Relaxed structures: Sc2Pd8Te

In Sc2Pd8Te, one Sc atom in 6 was replaced by Y or Ta. All runs used one cell of 33 atoms, in which the atoms and the lattice relaxed.

Sc2Pd8Te (started in P4/mmm), relaxed in HSE06:
{"group": "Cmmm", "cell": {"a": 5.722, "b": 5.723, "c": 11.198}, "sites": [["Pd", "4f", 0.25, 0.25, 0.5], ["Pd", "4l", 0, 0.5, 0.3254], ["Pd", "8m", 0.25, 0.25, 0.1521], ["Sc", "4k", 0, 0, 0.3304], ["Te", "2b", 0, 0.5, 0]]}

Sc2Pd8Te (started in P4/mmm), relaxed in HISS:
{"group": "Cmmm", "cell": {"a": 5.731, "b": 5.732, "c": 11.133}, "sites": [["Pd", "4f", 0.25, 0.25, 0.5], ["Pd", "4l", 0, 0.5, 0.3248], ["Pd", "8m", 0.25, 0.25, 0.1509], ["Sc", "4k", 0, 0, 0.3301], ["Te", "2b", 0, 0.5, 0]]}

Y substituting for Sc in Sc2Pd8Te (P4/mmm), 1 in 6, relaxed in r2SCAN:
{"group": "Cmm2", "cell": {"a": 5.723, "b": 17.165, "c": 11.361}, "sites": [["Pd", "2b", 0, 0.5, 0.3259], ["Pd", "2b", 0, 0.5, 0.6731], ["Pd", "4c", 0.25, 0.25, 0.1563], ["Pd", "4c", 0.25, 0.25, 0.4989], ["Pd", "4c", 0.25, 0.25, 0.8443], ["Pd", "4e", 0, 0.167, 0.3264], ["Pd", "4e", 0, 0.1689, 0.6726], ["Pd", "8f", 0.246, 0.4148, 0.8482], ["Pd", "8f", 0.2469, 0.4153, 0.4964], ["Pd", "8f", 0.2495, 0.0835, 0.156], ["Sc", "2a", 0, 0, 0.3301], ["Sc", "4e", 0, 0.3329, 0.3297], ["Sc", "4e", 0, 0.3334, 0.6685], ["Te", "2b", 0, 0.5, 0.002], ["Te", "4e", 0, 0.1676, 0.0012], ["Y", "2a", 0, 0, 0.6708]]}

Y substituting for Sc in Sc2Pd8Te (P4/mmm), 1 in 6, relaxed in PBEsol:
{"group": "Cmm2", "cell": {"a": 5.672, "b": 17.015, "c": 11.269}, "sites": [["Pd", "2b", 0, 0.5, 0.3254], ["Pd", "2b", 0, 0.5, 0.6736], ["Pd", "4c", 0.25, 0.25, 0.1555], ["Pd", "4c", 0.25, 0.25, 0.499], ["Pd", "4c", 0.25, 0.25, 0.8451], ["Pd", "4e", 0, 0.1669, 0.326], ["Pd", "4e", 0, 0.1688, 0.673], ["Pd", "8f", 0.2465, 0.4149, 0.8489], ["Pd", "8f", 0.2471, 0.4154, 0.4966], ["Pd", "8f", 0.2495, 0.0835, 0.155], ["Sc", "2a", 0, 0, 0.3299], ["Sc", "4e", 0, 0.333, 0.3296], ["Sc", "4e", 0, 0.3335, 0.6688], ["Te", "2b", 0, 0.5, 0.0018], ["Te", "4e", 0, 0.1677, 0.0011], ["Y", "2a", 0, 0, 0.6708]]}

Y substituting for Sc in Sc2Pd8Te (P4/mmm), 1 in 6, relaxed in HSE06:
{"group": "Cmm2", "cell": {"a": 5.753, "b": 17.253, "c": 11.208}, "sites": [["Pd", "2b", 0, 0.5, 0.3239], ["Pd", "2b", 0, 0.5, 0.6751], ["Pd", "4c", 0.25, 0.25, 0.1524], ["Pd", "4c", 0.25, 0.25, 0.4989], ["Pd", "4c", 0.25, 0.25, 0.8482], ["Pd", "4e", 0, 0.167, 0.3245], ["Pd", "4e", 0, 0.1687, 0.6745], ["Pd", "8f", 0.2461, 0.4148, 0.852], ["Pd", "8f", 0.247, 0.4154, 0.4965], ["Pd", "8f", 0.2495, 0.0835, 0.152], ["Sc", "2a", 0, 0, 0.3291], ["Sc", "4e", 0, 0.3329, 0.329], ["Sc", "4e", 0, 0.3332, 0.6692], ["Te", "2b", 0, 0.5, 0.0018], ["Te", "4e", 0, 0.1676, 0.0013], ["Y", "2a", 0, 0, 0.672]]}

Y substituting for Sc in Sc2Pd8Te (P4/mmm), 1 in 6, relaxed in HISS:
{"group": "Cmm2", "cell": {"a": 5.759, "b": 17.275, "c": 11.156}, "sites": [["Pd", "2b", 0, 0.5, 0.3234], ["Pd", "2b", 0, 0.5, 0.6756], ["Pd", "4c", 0.25, 0.25, 0.1514], ["Pd", "4c", 0.25, 0.25, 0.4989], ["Pd", "4c", 0.25, 0.25, 0.8494], ["Pd", "4e", 0, 0.167, 0.3239], ["Pd", "4e", 0, 0.1687, 0.675], ["Pd", "8f", 0.246, 0.4147, 0.853], ["Pd", "8f", 0.2471, 0.4154, 0.4965], ["Pd", "8f", 0.2495, 0.0835, 0.151], ["Sc", "2a", 0, 0, 0.3287], ["Sc", "4e", 0, 0.333, 0.3288], ["Sc", "4e", 0, 0.3331, 0.6693], ["Te", "2b", 0, 0.5, 0.0019], ["Te", "4e", 0, 0.1676, 0.0013], ["Y", "2a", 0, 0, 0.6724]]}

Ta substituting for Sc in Sc2Pd8Te (P4/mmm), 1 in 6, relaxed in r2SCAN:
{"group": "Cmm2", "cell": {"a": 5.665, "b": 16.993, "c": 11.447}, "sites": [["Pd", "2b", 0, 0.5, 0.3301], ["Pd", "2b", 0, 0.5, 0.6712], ["Pd", "4c", 0.25, 0.25, 0.1583], ["Pd", "4c", 0.25, 0.25, 0.5012], ["Pd", "4c", 0.25, 0.25, 0.841], ["Pd", "4e", 0, 0.1641, 0.6711], ["Pd", "4e", 0, 0.1663, 0.3303], ["Pd", "8f", 0.2471, 0.0819, 0.8392], ["Pd", "8f", 0.2473, 0.082, 0.5031], ["Pd", "8f", 0.2499, 0.4166, 0.1583], ["Sc", "2a", 0, 0, 0.329], ["Sc", "4e", 0, 0.3325, 0.6689], ["Sc", "4e", 0, 0.3325, 0.3297], ["Ta", "2a", 0, 0, 0.6669], ["Te", "2b", 0, 0.5, 0.0006], ["Te", "4e", 0, 0.1666, 0.9995]]}

Ta substituting for Sc in Sc2Pd8Te (P4/mmm), 1 in 6, relaxed in PBEsol:
{"group": "Cmm2", "cell": {"a": 5.617, "b": 16.854, "c": 11.361}, "sites": [["Pd", "2b", 0, 0.5, 0.3296], ["Pd", "2b", 0, 0.5, 0.6714], ["Pd", "4c", 0.25, 0.25, 0.1575], ["Pd", "4c", 0.25, 0.25, 0.501], ["Pd", "4c", 0.25, 0.25, 0.8419], ["Pd", "4e", 0, 0.1643, 0.6714], ["Pd", "4e", 0, 0.1663, 0.3297], ["Pd", "8f", 0.2475, 0.0821, 0.8402], ["Pd", "8f", 0.2476, 0.0821, 0.5029], ["Pd", "8f", 0.2499, 0.4166, 0.1575], ["Sc", "2a", 0, 0, 0.3289], ["Sc", "4e", 0, 0.3325, 0.6691], ["Sc", "4e", 0, 0.3326, 0.3296], ["Ta", "2a", 0, 0, 0.6675], ["Te", "2b", 0, 0.5, 0.0005], ["Te", "4e", 0, 0.1666, 0.9997]]}

Ta substituting for Sc in Sc2Pd8Te (P4/mmm), 1 in 6, relaxed in HSE06:
{"group": "Cmm2", "cell": {"a": 5.687, "b": 17.063, "c": 11.302}, "sites": [["Pd", "2b", 0, 0.5, 0.3282], ["Pd", "2b", 0, 0.5, 0.6734], ["Pd", "4c", 0.25, 0.25, 0.1543], ["Pd", "4c", 0.25, 0.25, 0.5015], ["Pd", "4c", 0.25, 0.25, 0.8447], ["Pd", "4e", 0, 0.1638, 0.6733], ["Pd", "4e", 0, 0.1663, 0.3284], ["Pd", "8f", 0.2466, 0.0817, 0.8427], ["Pd", "8f", 0.2469, 0.0818, 0.5036], ["Pd", "8f", 0.2498, 0.4166, 0.1546], ["Sc", "2a", 0, 0, 0.3275], ["Sc", "4e", 0, 0.3324, 0.3284], ["Sc", "4e", 0, 0.3325, 0.6701], ["Ta", "2a", 0, 0, 0.6666], ["Te", "2b", 0, 0.5, 0.0005], ["Te", "4e", 0, 0.1664, 0.9993]]}

Ta substituting for Sc in Sc2Pd8Te (P4/mmm), 1 in 6, relaxed in HISS:
{"group": "Cmm2", "cell": {"a": 5.7, "b": 17.097, "c": 11.215}, "sites": [["Pd", "2b", 0, 0.5, 0.3276], ["Pd", "2b", 0, 0.5, 0.6743], ["Pd", "4c", 0.25, 0.25, 0.1529], ["Pd", "4c", 0.25, 0.25, 0.5017], ["Pd", "4c", 0.25, 0.25, 0.846], ["Pd", "4e", 0, 0.1637, 0.6741], ["Pd", "4e", 0, 0.1663, 0.3278], ["Pd", "8f", 0.2462, 0.0815, 0.8439], ["Pd", "8f", 0.2467, 0.0816, 0.5039], ["Pd", "8f", 0.2498, 0.4166, 0.1533], ["Sc", "2a", 0, 0, 0.3269], ["Sc", "4e", 0, 0.3324, 0.3279], ["Sc", "4e", 0, 0.3325, 0.6706], ["Ta", "2a", 0, 0, 0.6664], ["Te", "2b", 0, 0.5, 0.0003], ["Te", "4e", 0, 0.1664, 0.9992]]}
